Relaxed structures from a DFT study of these cases:
- a 2-atom Ru cluster on TiN(111), with a full layer of O in the places of the next N, and H on one O in three
- a single Ru adatom on TiN(111), with a full layer of O in the places of the next N, and H on one O in three
- a 3-atom Ru cluster on TiN(111), with a full layer of O in the places of the next N, and H on one O in three
- a 4-atom Ru cluster on TiN(111), with a full layer of O in the places of the next N, and H on one O in three
- a 5-atom Ru cluster on TiN(111), with a full layer of O in the places of the next N, and H on one O in three
- a 6-atom Ru cluster on TiN(111), with a full layer of O in the places of the next N, and H on one O in three

They can include metastable forms and reference structures, such as a clean host or a free molecule. Learned potentials proposed many of the starting structures, and made any amorphous part.

A slab (H4N36O24Ru2Ti48, net moment 1.1 μB), relaxed in r2SCAN+rVV10 with the first 48 atoms held:
114
Lattice="10.3475 0 0 -5.1737 8.9612 0 0 0 28.8" pbc="T T F"
O 4.307 1.491 2
O 9.481 1.491 2
O 1.72 2.984 2
O 6.894 2.984 2
O -0.866 4.478 2
O 4.307 4.478 2
O 1.72 5.971 2
O 6.894 5.971 2
O -0.866 7.465 2
O 4.307 7.465 2
O -3.454 8.958 2
O 1.72 8.958 2
Ti 0.858 1.491 2.95
Ti 6.032 1.491 2.95
Ti 3.445 2.984 2.95
Ti 8.618 2.984 2.95
Ti 0.858 4.478 2.95
Ti 6.032 4.478 2.95
Ti -1.729 5.971 2.95
Ti 3.445 5.971 2.95
Ti 0.858 7.465 2.95
Ti 6.031 7.465 2.95
Ti -1.729 8.958 2.95
Ti 3.445 8.958 2.95
N 2.583 1.491 4.17
N 7.756 1.491 4.17
N -0.004 2.984 4.17
N 5.17 2.984 4.17
N 2.583 4.478 4.17
N 7.756 4.478 4.17
N -0.004 5.971 4.17
N 5.17 5.971 4.17
N -2.591 7.465 4.17
N 2.583 7.465 4.17
N -0.004 8.958 4.17
N 5.17 8.958 4.17
Ti 4.307 1.491 5.389
Ti 9.481 1.491 5.389
Ti 1.72 2.984 5.389
Ti 6.894 2.984 5.389
Ti -0.866 4.478 5.389
Ti 4.307 4.478 5.389
Ti 1.72 5.971 5.389
Ti 6.894 5.971 5.389
Ti -0.866 7.465 5.389
Ti 4.307 7.465 5.389
Ti -3.454 8.958 5.389
Ti 1.72 8.958 5.389
N 0.856 1.491 6.613
N 6.029 1.49 6.612
N 3.446 2.983 6.612
N 8.62 2.982 6.613
N 0.858 4.478 6.613
N 6.03 4.472 6.611
N -1.73 5.972 6.613
N 3.444 5.971 6.612
N 0.859 7.465 6.612
N 6.033 7.462 6.612
N -1.733 8.954 6.611
N 3.444 8.956 6.61
Ti 2.583 1.484 7.83
Ti 7.75 1.491 7.829
Ti -0.006 2.982 7.825
Ti 5.163 2.978 7.84
Ti 2.587 4.471 7.829
Ti 7.751 4.473 7.829
Ti -0.012 5.971 7.828
Ti 5.17 5.961 7.836
Ti -2.593 7.458 7.842
Ti 2.581 7.461 7.843
Ti -0.014 8.953 7.837
Ti 5.174 8.952 7.828
N 4.313 1.511 9.063
N 9.472 1.476 9.066
N 1.703 2.985 9.061
N 6.89 2.984 9.068
N -0.858 4.462 9.062
N 4.309 4.476 9.068
N -3.439 5.986 9.062
N 1.714 5.961 9.066
N -0.869 7.467 9.068
N 4.298 7.472 9.054
N -3.451 8.954 9.068
N 1.731 8.955 9.054
Ti 3.474 0.077 10.245
Ti 6.074 1.427 10.247
Ti 3.387 2.984 10.243
Ti 6.084 4.543 10.242
Ti -1.7 5.922 10.242
Ti 5.954 7.47 10.248
Ti 0.86 1.458 10.277
Ti 8.592 2.972 10.287
Ti 0.863 4.486 10.253
Ti 3.483 5.982 10.27
Ti 0.848 7.506 10.268
Ti 3.433 8.938 10.327
O 5.159 0.008 11.255
O 2.573 1.496 11.259
O 7.757 1.484 11.262
O -0.047 2.906 11.318
O 7.764 4.471 11.257
O 5.184 5.967 11.254
O -0.052 6.059 11.35
O 2.563 7.431 11.274
O 5.163 8.954 11.261
O 5.183 2.981 11.378
O 2.682 4.48 11.353
O -2.601 7.475 11.377
H 5.175 2.986 12.341
H -2.592 7.466 12.341
Ru 1.224 5.123 12.635
Ru 0.203 3.398 13.405
H -0.461 4.151 14.617
H 1.027 3.327 14.753

A slab (H4N36O24Ru2Ti48, net moment 4.7 μB), relaxed in RPBE with the first 48 atoms held:
114
Lattice="10.3475 0 0 -5.1737 8.9612 0 0 0 28.8" pbc="T T F"
O 4.307 1.491 2
O 9.481 1.491 2
O 1.72 2.984 2
O 6.894 2.984 2
O -0.866 4.478 2
O 4.307 4.478 2
O 1.72 5.971 2
O 6.894 5.971 2
O -0.866 7.465 2
O 4.307 7.465 2
O -3.454 8.958 2
O 1.72 8.958 2
Ti 0.858 1.491 2.95
Ti 6.032 1.491 2.95
Ti 3.445 2.984 2.95
Ti 8.619 2.984 2.95
Ti 0.858 4.478 2.95
Ti 6.032 4.478 2.95
Ti -1.729 5.971 2.95
Ti 3.445 5.971 2.95
Ti 0.858 7.465 2.95
Ti 6.031 7.465 2.95
Ti -1.729 8.958 2.95
Ti 3.445 8.958 2.95
N 2.583 1.491 4.17
N 7.756 1.491 4.17
N -0.004 2.984 4.17
N 5.17 2.984 4.17
N 2.583 4.478 4.17
N 7.756 4.478 4.17
N -0.004 5.971 4.17
N 5.17 5.971 4.17
N -2.591 7.465 4.17
N 2.583 7.465 4.17
N -0.004 8.958 4.17
N 5.17 8.958 4.17
Ti 4.307 1.491 5.389
Ti 9.481 1.491 5.389
Ti 1.72 2.984 5.389
Ti 6.894 2.984 5.389
Ti -0.866 4.478 5.389
Ti 4.307 4.478 5.389
Ti 1.72 5.971 5.389
Ti 6.894 5.971 5.389
Ti -0.866 7.465 5.389
Ti 4.307 7.465 5.389
Ti -3.454 8.958 5.389
Ti 1.72 8.958 5.389
N 0.859 1.494 6.647
N 6.031 1.492 6.648
N 3.449 2.985 6.647
N 8.621 2.982 6.648
N 0.855 4.476 6.648
N 6.03 4.474 6.646
N -1.731 5.973 6.646
N 3.442 5.975 6.646
N 0.861 7.465 6.647
N 6.035 7.467 6.648
N -1.728 8.956 6.648
N 3.444 8.956 6.647
Ti 10.34 0.003 7.897
Ti 2.586 1.49 7.895
Ti 7.755 1.488 7.896
Ti -0.006 2.982 7.904
Ti 5.171 2.982 7.906
Ti 2.584 4.477 7.89
Ti 7.756 4.475 7.894
Ti -0.008 5.977 7.897
Ti 5.17 5.969 7.89
Ti -2.588 7.465 7.905
Ti 2.58 7.47 7.91
Ti -0.001 8.959 7.896
N -0.856 1.502 9.144
N 4.308 1.5 9.14
N 1.711 2.984 9.143
N 6.886 2.989 9.139
N -0.862 4.467 9.14
N 4.312 4.47 9.147
N -3.449 5.979 9.143
N 1.728 5.98 9.139
N -0.881 7.462 9.144
N 4.296 7.463 9.139
N -3.446 8.949 9.14
N 1.728 8.946 9.142
Ti 8.664 0.046 10.327
Ti 3.468 0.056 10.332
Ti 0.903 1.423 10.349
Ti 6.058 1.446 10.297
Ti 8.557 2.994 10.332
Ti 0.894 4.549 10.338
Ti -1.693 5.898 10.347
Ti 0.792 7.45 10.327
Ti 5.953 7.469 10.339
Ti 3.367 2.986 10.352
Ti 6.07 4.546 10.352
Ti 3.485 5.901 10.357
O 0 0 11.395
O 2.584 1.492 11.4
O 2.578 4.477 11.392
O 7.755 4.477 11.399
O -0.009 5.969 11.395
O 5.172 5.975 11.392
O 7.756 1.494 11.497
O 0.006 2.99 11.523
O 5.168 2.989 11.503
O -2.601 7.457 11.523
O 2.586 7.458 11.5
O -0.003 8.959 11.498
H 5.24 2.865 12.472
H 0.072 3.041 12.489
H -2.675 7.419 12.489
H 2.521 7.578 12.471
Ru 5.544 0.175 13.547
Ru 7.412 1.266 13.547

A slab (H4N36O24Ru2Ti48, net moment 4.5 μB), relaxed in PBEsol with the first 48 atoms held:
114
Lattice="10.3475 0 0 -5.1737 8.9612 0 0 0 28.8" pbc="T T F"
O 4.307 1.491 2
O 9.481 1.491 2
O 1.72 2.984 2
O 6.894 2.984 2
O -0.866 4.478 2
O 4.307 4.478 2
O 1.72 5.971 2
O 6.894 5.971 2
O -0.866 7.465 2
O 4.307 7.465 2
O -3.454 8.958 2
O 1.72 8.958 2
Ti 0.858 1.491 2.95
Ti 6.032 1.491 2.95
Ti 3.445 2.984 2.95
Ti 8.619 2.984 2.95
Ti 0.858 4.478 2.95
Ti 6.032 4.478 2.95
Ti -1.729 5.971 2.95
Ti 3.445 5.971 2.95
Ti 0.858 7.465 2.95
Ti 6.031 7.465 2.95
Ti -1.729 8.958 2.95
Ti 3.445 8.958 2.95
N 2.583 1.491 4.17
N 7.756 1.491 4.17
N -0.004 2.984 4.17
N 5.17 2.984 4.17
N 2.583 4.478 4.17
N 7.756 4.478 4.17
N -0.004 5.971 4.17
N 5.17 5.971 4.17
N -2.591 7.465 4.17
N 2.583 7.465 4.17
N -0.004 8.958 4.17
N 5.17 8.958 4.17
Ti 4.307 1.491 5.389
Ti 9.481 1.491 5.389
Ti 1.72 2.984 5.389
Ti 6.894 2.984 5.389
Ti -0.866 4.478 5.389
Ti 4.307 4.478 5.389
Ti 1.72 5.971 5.389
Ti 6.894 5.971 5.389
Ti -0.866 7.465 5.389
Ti 4.307 7.465 5.389
Ti -3.454 8.958 5.389
Ti 1.72 8.958 5.389
N 0.858 1.494 6.601
N 6.03 1.493 6.602
N 3.449 2.985 6.601
N 8.622 2.983 6.602
N 0.856 4.476 6.602
N 6.029 4.475 6.601
N -1.731 5.973 6.601
N 3.443 5.975 6.601
N 0.861 7.465 6.602
N 6.034 7.466 6.602
N -1.729 8.955 6.602
N 3.443 8.955 6.602
Ti 10.34 0.002 7.818
Ti 2.586 1.491 7.815
Ti 7.756 1.489 7.815
Ti -0.005 2.983 7.834
Ti 5.17 2.984 7.836
Ti 2.585 4.477 7.814
Ti 7.755 4.475 7.815
Ti -0.007 5.976 7.818
Ti 5.169 5.969 7.814
Ti -2.59 7.464 7.834
Ti 2.58 7.469 7.841
Ti -0.003 8.958 7.815
N -0.857 1.502 9.034
N 4.305 1.501 9.03
N 1.712 2.984 9.037
N 6.886 2.991 9.029
N -0.861 4.469 9.031
N 4.312 4.47 9.044
N -3.449 5.979 9.037
N 1.73 5.979 9.033
N -0.881 7.462 9.034
N 4.296 7.46 9.033
N -3.449 8.949 9.031
N 1.728 8.946 9.032
Ti 6.056 1.449 10.149
Ti 8.67 0.042 10.191
Ti 3.461 0.059 10.19
Ti 0.903 1.422 10.21
Ti 3.364 2.985 10.22
Ti 8.557 3.001 10.19
Ti 6.071 4.547 10.219
Ti 0.896 4.551 10.203
Ti -1.692 5.898 10.211
Ti 3.486 5.9 10.231
Ti 0.793 7.443 10.191
Ti 5.95 7.469 10.203
O 0.001 0.002 11.231
O 2.583 1.489 11.234
O 2.577 4.475 11.228
O 7.757 4.477 11.234
O -0.011 5.97 11.231
O 5.175 5.975 11.228
O 7.759 1.5 11.307
O 0.004 2.988 11.341
O 5.174 2.977 11.329
O -2.599 7.46 11.341
O 2.585 7.461 11.319
O -0.012 8.96 11.306
H 5.274 2.809 12.295
H 0.062 3.034 12.31
H -2.67 7.437 12.31
H 2.467 7.669 12.287
Ru 5.606 0.085 13.26
Ru 7.451 1.165 13.261

A slab (H4N36O24Ru2Ti48, net moment 2 μB), relaxed in RPBE with the first 48 atoms held:
114
Lattice="10.3475 0 0 -5.1737 8.9612 0 0 0 28.8" pbc="T T F"
O 4.307 1.491 2
O 9.481 1.491 2
O 1.72 2.984 2
O 6.894 2.984 2
O -0.866 4.478 2
O 4.307 4.478 2
O 1.72 5.971 2
O 6.894 5.971 2
O -0.866 7.465 2
O 4.307 7.465 2
O -3.454 8.958 2
O 1.72 8.958 2
Ti 0.858 1.491 2.95
Ti 6.032 1.491 2.95
Ti 3.445 2.984 2.95
Ti 8.619 2.984 2.95
Ti 0.858 4.478 2.95
Ti 6.032 4.478 2.95
Ti -1.729 5.971 2.95
Ti 3.445 5.971 2.95
Ti 0.858 7.465 2.95
Ti 6.031 7.465 2.95
Ti -1.729 8.958 2.95
Ti 3.445 8.958 2.95
N 2.583 1.491 4.17
N 7.756 1.491 4.17
N -0.004 2.984 4.17
N 5.17 2.984 4.17
N 2.583 4.478 4.17
N 7.756 4.478 4.17
N -0.004 5.971 4.17
N 5.17 5.971 4.17
N -2.591 7.465 4.17
N 2.583 7.465 4.17
N -0.004 8.958 4.17
N 5.17 8.958 4.17
Ti 4.307 1.491 5.389
Ti 9.481 1.491 5.389
Ti 1.72 2.984 5.389
Ti 6.894 2.984 5.389
Ti -0.866 4.478 5.389
Ti 4.307 4.478 5.389
Ti 1.72 5.971 5.389
Ti 6.894 5.971 5.389
Ti -0.866 7.465 5.389
Ti 4.307 7.465 5.389
Ti -3.454 8.958 5.389
Ti 1.72 8.958 5.389
N 0.857 1.492 6.642
N 6.03 1.494 6.645
N 3.451 2.989 6.647
N 8.621 2.985 6.647
N 0.856 4.476 6.647
N 6.033 4.477 6.647
N -1.73 5.973 6.648
N 3.442 5.974 6.645
N 0.858 7.463 6.647
N 6.034 7.465 6.645
N -1.73 8.956 6.645
N 3.438 8.955 6.647
Ti 5.171 0.005 7.883
Ti 2.587 1.494 7.884
Ti 7.755 1.5 7.894
Ti -0.003 2.981 7.897
Ti 5.179 2.989 7.909
Ti 2.574 4.483 7.894
Ti 7.759 4.476 7.898
Ti -0.005 5.967 7.898
Ti 5.163 5.973 7.883
Ti -2.594 7.469 7.9
Ti 2.572 7.458 7.909
Ti 5.164 8.957 7.884
N -0.863 1.497 9.133
N 4.315 1.503 9.139
N 1.713 2.984 9.134
N 6.883 2.982 9.148
N -0.864 4.472 9.146
N 4.322 4.469 9.145
N -3.451 5.983 9.135
N 1.727 5.98 9.148
N -0.878 7.468 9.135
N 4.293 7.464 9.139
N 1.72 8.941 9.145
N -3.45 8.953 9.132
Ti 3.479 0.064 10.343
Ti 8.658 0.062 10.344
Ti 0.897 1.422 10.333
Ti 6.066 1.411 10.35
Ti 3.369 2.983 10.344
Ti 8.549 2.96 10.322
Ti 0.913 4.525 10.321
Ti 6.079 4.541 10.347
Ti -1.714 5.944 10.346
Ti 3.496 5.901 10.35
Ti 0.779 7.455 10.348
Ti 5.956 7.468 10.343
O 10.337 0.002 11.381
O 2.581 1.498 11.381
O 7.755 1.482 11.389
O 2.591 4.474 11.389
O 5.175 5.977 11.391
O -0.012 8.957 11.391
O 0.011 2.958 11.512
O 5.169 2.983 11.516
O 7.77 4.456 11.504
O 0.007 5.948 11.504
O -2.629 7.529 11.487
O 2.585 7.465 11.516
H 0.043 2.904 12.484
H 5.166 2.989 12.486
H -2.561 7.412 12.478
H 2.583 7.471 12.486
Ru -1.345 5.306 13.002
Ru -1.912 6.287 14.74

A slab (H4N36O24Ru2Ti48, net moment 1.5 μB), relaxed in PBEsol with the first 48 atoms held:
114
Lattice="10.3475 0 0 -5.1737 8.9612 0 0 0 28.8" pbc="T T F"
O 4.307 1.491 2
O 9.481 1.491 2
O 1.72 2.984 2
O 6.894 2.984 2
O -0.866 4.478 2
O 4.307 4.478 2
O 1.72 5.971 2
O 6.894 5.971 2
O -0.866 7.465 2
O 4.307 7.465 2
O -3.454 8.958 2
O 1.72 8.958 2
Ti 0.858 1.491 2.95
Ti 6.032 1.491 2.95
Ti 3.445 2.984 2.95
Ti 8.619 2.984 2.95
Ti 0.858 4.478 2.95
Ti 6.032 4.478 2.95
Ti -1.729 5.971 2.95
Ti 3.445 5.971 2.95
Ti 0.858 7.465 2.95
Ti 6.031 7.465 2.95
Ti -1.729 8.958 2.95
Ti 3.445 8.958 2.95
N 2.583 1.491 4.17
N 7.756 1.491 4.17
N -0.004 2.984 4.17
N 5.17 2.984 4.17
N 2.583 4.478 4.17
N 7.756 4.478 4.17
N -0.004 5.971 4.17
N 5.17 5.971 4.17
N -2.591 7.465 4.17
N 2.583 7.465 4.17
N -0.004 8.958 4.17
N 5.17 8.958 4.17
Ti 4.307 1.491 5.389
Ti 9.481 1.491 5.389
Ti 1.72 2.984 5.389
Ti 6.894 2.984 5.389
Ti -0.866 4.478 5.389
Ti 4.307 4.478 5.389
Ti 1.72 5.971 5.389
Ti 6.894 5.971 5.389
Ti -0.866 7.465 5.389
Ti 4.307 7.465 5.389
Ti -3.454 8.958 5.389
Ti 1.72 8.958 5.389
N 0.857 1.493 6.597
N 6.03 1.494 6.599
N 3.451 2.989 6.601
N 8.622 2.986 6.601
N 0.855 4.476 6.601
N 6.032 4.476 6.601
N -1.73 5.973 6.604
N 3.442 5.974 6.599
N 0.859 7.463 6.601
N 6.034 7.466 6.6
N -1.731 8.957 6.6
N 3.438 8.955 6.6
Ti 5.17 0.003 7.804
Ti 2.586 1.496 7.807
Ti 7.755 1.5 7.814
Ti -0.004 2.983 7.829
Ti 5.178 2.989 7.836
Ti 2.575 4.484 7.814
Ti 7.758 4.476 7.819
Ti -0.004 5.968 7.819
Ti 5.164 5.973 7.804
Ti -2.596 7.473 7.825
Ti 2.574 7.46 7.837
Ti 5.164 8.958 7.807
N -0.862 1.496 9.024
N 4.312 1.5 9.032
N 1.713 2.982 9.024
N 6.882 2.982 9.036
N -0.867 4.479 9.044
N 4.322 4.468 9.035
N -3.452 5.984 9.027
N 1.729 5.98 9.036
N -0.878 7.47 9.027
N 4.297 7.465 9.032
N 1.721 8.94 9.035
N -3.451 8.954 9.025
Ti 3.476 0.06 10.217
Ti 8.661 0.066 10.206
Ti 0.897 1.422 10.199
Ti 6.066 1.41 10.208
Ti 3.364 2.982 10.206
Ti 8.547 2.952 10.182
Ti 0.922 4.524 10.182
Ti 6.076 4.54 10.21
Ti 3.497 5.901 10.208
Ti -1.725 5.963 10.212
Ti 0.781 7.458 10.211
Ti 5.962 7.469 10.217
O 10.338 0.003 11.216
O 2.58 1.498 11.216
O 7.753 1.48 11.223
O 2.594 4.475 11.223
O 5.175 5.975 11.223
O -0.01 8.956 11.223
O 0.005 2.969 11.342
O 5.165 2.98 11.33
O 7.735 4.426 11.327
O 0.051 5.964 11.327
O -2.631 7.534 11.31
O 2.589 7.467 11.33
H 0.024 2.935 12.32
H 5.17 2.991 12.303
H -2.554 7.401 12.35
H 2.577 7.468 12.303
Ru -1.324 5.27 12.661
Ru -1.995 6.432 14.202

A slab (H4N36O24Ru3Ti48, net moment 8.8 μB), relaxed in r2SCAN+rVV10 with the first 48 atoms held:
115
Lattice="10.3475 0 0 -5.1737 8.9612 0 0 0 28.8" pbc="T T F"
O 4.307 1.491 2
O 9.481 1.491 2
O 1.72 2.984 2
O 6.894 2.984 2
O -0.866 4.478 2
O 4.307 4.478 2
O 1.72 5.971 2
O 6.894 5.971 2
O -0.866 7.465 2
O 4.307 7.465 2
O -3.454 8.958 2
O 1.72 8.958 2
Ti 0.858 1.491 2.95
Ti 6.032 1.491 2.95
Ti 3.445 2.984 2.95
Ti 8.618 2.984 2.95
Ti 0.858 4.478 2.95
Ti 6.032 4.478 2.95
Ti -1.729 5.971 2.95
Ti 3.445 5.971 2.95
Ti 0.858 7.465 2.95
Ti 6.031 7.465 2.95
Ti -1.729 8.958 2.95
Ti 3.445 8.958 2.95
N 2.583 1.491 4.17
N 7.756 1.491 4.17
N -0.004 2.984 4.17
N 5.17 2.984 4.17
N 2.583 4.478 4.17
N 7.756 4.478 4.17
N -0.004 5.971 4.17
N 5.17 5.971 4.17
N -2.591 7.465 4.17
N 2.583 7.465 4.17
N -0.004 8.958 4.17
N 5.17 8.958 4.17
Ti 4.307 1.491 5.389
Ti 9.481 1.491 5.389
Ti 1.72 2.984 5.389
Ti 6.894 2.984 5.389
Ti -0.866 4.478 5.389
Ti 4.307 4.478 5.389
Ti 1.72 5.971 5.389
Ti 6.894 5.971 5.389
Ti -0.866 7.465 5.389
Ti 4.307 7.465 5.389
Ti -3.454 8.958 5.389
Ti 1.72 8.958 5.389
N 8.617 -0.001 6.615
N 0.861 1.492 6.615
N 6.028 1.498 6.619
N 3.454 2.985 6.618
N 8.62 2.982 6.617
N 0.86 4.474 6.611
N 6.028 4.471 6.618
N -1.733 5.972 6.611
N 3.446 5.974 6.617
N 0.861 7.47 6.612
N 6.032 7.464 6.615
N -1.73 8.959 6.617
Ti 5.172 0 7.834
Ti 2.584 4.473 7.831
Ti 7.753 4.478 7.831
Ti -0.004 5.974 7.824
Ti 5.168 8.959 7.828
Ti 2.59 1.502 7.858
Ti 7.746 1.494 7.858
Ti -0.001 2.981 7.852
Ti 5.171 2.985 7.889
Ti 5.175 5.964 7.855
Ti -2.591 7.466 7.855
Ti 2.584 7.47 7.855
N -0.873 4.459 9.046
N 1.738 5.976 9.047
N -0.858 1.502 9.072
N 4.317 1.504 9.09
N 1.719 2.974 9.062
N 6.88 2.986 9.091
N 4.314 4.466 9.088
N 6.888 5.98 9.063
N -0.878 7.479 9.05
N 4.295 7.469 9.07
N -3.449 8.949 9.07
N 1.729 8.959 9.067
Ti 0.903 4.503 10.174
Ti -1.723 5.921 10.177
Ti 0.806 7.483 10.187
Ti 3.483 0.07 10.259
Ti 8.664 0.075 10.258
Ti 0.904 1.42 10.257
Ti 6.061 1.413 10.275
Ti 3.364 2.999 10.274
Ti 8.536 2.983 10.262
Ti 6.087 4.543 10.273
Ti 3.492 5.905 10.257
Ti 5.945 7.466 10.258
O 0 5.948 11.199
O 10.344 0 11.271
O 2.582 1.492 11.287
O 7.76 1.489 11.288
O 5.171 5.975 11.284
O -0.002 2.975 11.371
O 5.17 2.986 11.411
O -2.532 4.507 11.375
O 2.531 4.527 11.373
O -2.613 7.48 11.356
O 2.602 7.482 11.357
O -0.015 8.885 11.395
H 0.02 3.029 12.34
H -2.533 7.439 12.328
H 2.51 7.48 12.328
H 5.167 2.995 12.374
Ru -1.22 5.428 13.196
Ru 1.199 5.415 13.2
Ru -0.002 7.545 13.333

A slab (H4N36O24Ru3Ti48, net moment 7 μB), relaxed in r2SCAN+rVV10 with the first 48 atoms held:
115
Lattice="10.3475 0 0 -5.1737 8.9612 0 0 0 28.8" pbc="T T F"
O 4.307 1.491 2
O 9.481 1.491 2
O 1.72 2.984 2
O 6.894 2.984 2
O -0.866 4.478 2
O 4.307 4.478 2
O 1.72 5.971 2
O 6.894 5.971 2
O -0.866 7.465 2
O 4.307 7.465 2
O -3.454 8.958 2
O 1.72 8.958 2
Ti 0.858 1.491 2.95
Ti 6.032 1.491 2.95
Ti 3.445 2.984 2.95
Ti 8.618 2.984 2.95
Ti 0.858 4.478 2.95
Ti 6.032 4.478 2.95
Ti -1.729 5.971 2.95
Ti 3.445 5.971 2.95
Ti 0.858 7.465 2.95
Ti 6.031 7.465 2.95
Ti -1.729 8.958 2.95
Ti 3.445 8.958 2.95
N 2.583 1.491 4.17
N 7.756 1.491 4.17
N -0.004 2.984 4.17
N 5.17 2.984 4.17
N 2.583 4.478 4.17
N 7.756 4.478 4.17
N -0.004 5.971 4.17
N 5.17 5.971 4.17
N -2.591 7.465 4.17
N 2.583 7.465 4.17
N -0.004 8.958 4.17
N 5.17 8.958 4.17
Ti 4.307 1.491 5.389
Ti 9.481 1.491 5.389
Ti 1.72 2.984 5.389
Ti 6.894 2.984 5.389
Ti -0.866 4.478 5.389
Ti 4.307 4.478 5.389
Ti 1.72 5.971 5.389
Ti 6.894 5.971 5.389
Ti -0.866 7.465 5.389
Ti 4.307 7.465 5.389
Ti -3.454 8.958 5.389
Ti 1.72 8.958 5.389
N 0.859 1.494 6.616
N 6.031 1.493 6.615
N 3.447 2.985 6.615
N 8.622 2.984 6.615
N 0.855 4.477 6.615
N 6.03 4.474 6.613
N -1.731 5.974 6.615
N 3.443 5.973 6.615
N 0.861 7.467 6.616
N 6.036 7.464 6.615
N -1.73 8.956 6.616
N 3.446 8.955 6.615
Ti 2.586 1.489 7.843
Ti 7.756 1.486 7.842
Ti 2.579 4.475 7.843
Ti 7.755 4.477 7.838
Ti -0.006 5.976 7.842
Ti 5.17 5.969 7.838
Ti -0.007 8.96 7.842
Ti 5.174 8.959 7.841
Ti -0.002 2.985 7.854
Ti 5.167 2.98 7.86
Ti -2.589 7.469 7.859
Ti 2.582 7.467 7.854
N -0.865 1.501 9.066
N 4.313 1.502 9.068
N 1.706 2.988 9.069
N 6.884 2.991 9.065
N -0.861 4.469 9.072
N 4.318 4.473 9.066
N -3.448 5.981 9.075
N 1.728 5.978 9.066
N -0.875 7.459 9.067
N 4.297 7.466 9.071
N -3.455 8.949 9.067
N 1.731 8.947 9.068
Ti 3.47 0.04 10.203
Ti 0.873 1.43 10.23
Ti 6.082 1.446 10.224
Ti 3.381 3.006 10.226
Ti 8.537 2.982 10.249
Ti 3.484 5.9 10.249
Ti 0.799 7.447 10.23
Ti 8.663 0.068 10.26
Ti 6.073 4.55 10.268
Ti 0.898 4.551 10.26
Ti -1.688 5.903 10.26
Ti 5.953 7.466 10.258
O 2.571 1.506 11.335
O 7.757 1.486 11.278
O 2.578 4.476 11.279
O 7.758 4.475 11.273
O -0.005 5.975 11.282
O 5.166 5.971 11.273
O 0.016 8.955 11.334
O 5.172 8.959 11.282
O -0.012 2.989 11.391
O 5.171 2.986 11.378
O -2.592 7.465 11.382
O 2.591 7.462 11.392
H 5.129 2.907 12.345
H -2.55 7.542 12.349
H -0.08 3.012 12.352
H 2.651 7.416 12.352
Ru 4.88 0.178 13.392
Ru 2.895 1.333 13.392
Ru 3.902 0.779 15.439

A slab (H4N36O24Ru3Ti48, net moment 4.8 μB), relaxed in r2SCAN+rVV10 with the first 48 atoms held:
115
Lattice="10.3475 0 0 -5.1737 8.9612 0 0 0 28.8" pbc="T T F"
O 4.307 1.491 2
O 9.481 1.491 2
O 1.72 2.984 2
O 6.894 2.984 2
O -0.866 4.478 2
O 4.307 4.478 2
O 1.72 5.971 2
O 6.894 5.971 2
O -0.866 7.465 2
O 4.307 7.465 2
O -3.454 8.958 2
O 1.72 8.958 2
Ti 0.858 1.491 2.95
Ti 6.032 1.491 2.95
Ti 3.445 2.984 2.95
Ti 8.618 2.984 2.95
Ti 0.858 4.478 2.95
Ti 6.032 4.478 2.95
Ti -1.729 5.971 2.95
Ti 3.445 5.971 2.95
Ti 0.858 7.465 2.95
Ti 6.031 7.465 2.95
Ti -1.729 8.958 2.95
Ti 3.445 8.958 2.95
N 2.583 1.491 4.17
N 7.756 1.491 4.17
N -0.004 2.984 4.17
N 5.17 2.984 4.17
N 2.583 4.478 4.17
N 7.756 4.478 4.17
N -0.004 5.971 4.17
N 5.17 5.971 4.17
N -2.591 7.465 4.17
N 2.583 7.465 4.17
N -0.004 8.958 4.17
N 5.17 8.958 4.17
Ti 4.307 1.491 5.389
Ti 9.481 1.491 5.389
Ti 1.72 2.984 5.389
Ti 6.894 2.984 5.389
Ti -0.866 4.478 5.389
Ti 4.307 4.478 5.389
Ti 1.72 5.971 5.389
Ti 6.894 5.971 5.389
Ti -0.866 7.465 5.389
Ti 4.307 7.465 5.389
Ti -3.454 8.958 5.389
Ti 1.72 8.958 5.389
N 0.857 1.491 6.62
N 6.035 1.488 6.612
N 3.446 2.978 6.609
N 8.614 2.985 6.614
N 0.856 4.478 6.606
N 6.029 4.477 6.61
N -1.736 5.982 6.606
N 3.444 5.971 6.613
N 0.862 7.464 6.61
N 6.03 7.472 6.617
N -1.729 8.958 6.609
N 3.447 8.956 6.616
Ti 7.766 1.483 7.838
Ti -0.011 2.995 7.821
Ti 5.169 2.981 7.835
Ti -2.589 4.497 7.828
Ti 2.576 4.463 7.809
Ti -0.022 5.96 7.826
Ti 5.175 5.978 7.817
Ti -2.599 7.483 7.841
Ti -0.009 8.956 7.823
Ti 10.338 0.006 7.855
Ti 2.584 1.479 7.854
Ti 2.588 7.468 7.851
N 6.883 3.005 9.044
N -0.852 4.476 9.044
N 1.726 5.963 9.031
N 6.91 0.004 9.076
N 4.303 1.503 9.059
N 9.479 1.476 9.086
N 1.725 2.98 9.067
N 4.308 4.473 9.061
N 6.889 5.972 9.069
N -0.876 7.465 9.058
N 4.291 7.479 9.083
N -3.441 8.944 9.073
Ti 0.902 1.438 10.23
Ti 6.004 1.494 10.237
Ti 8.576 3.03 10.191
Ti 0.895 4.543 10.237
Ti -1.682 5.914 10.243
Ti 0.835 7.459 10.223
Ti 5.98 7.453 10.229
Ti 3.488 0.052 10.257
Ti 3.444 2.976 10.337
Ti 6.039 4.484 10.325
Ti 3.465 5.926 10.271
Ti 3.428 8.96 10.382
O 2.578 4.456 11.246
O 2.591 1.495 11.264
O 7.727 1.633 11.253
O 5.175 2.997 11.255
O 7.75 4.494 11.261
O -0.004 5.969 11.257
O 5.16 5.971 11.264
O 2.525 7.309 11.267
O 0.009 8.931 11.34
O 0.064 0.011 11.385
O 0 2.988 11.373
O -2.579 7.459 11.387
H 0.018 2.949 12.338
H -2.56 7.458 12.35
Ru 1.468 8.328 12.887
Ru 3.924 8.707 12.987
Ru 7.657 1.456 13.384
H 5.854 0.043 14.123
H 2.628 7.837 14.064
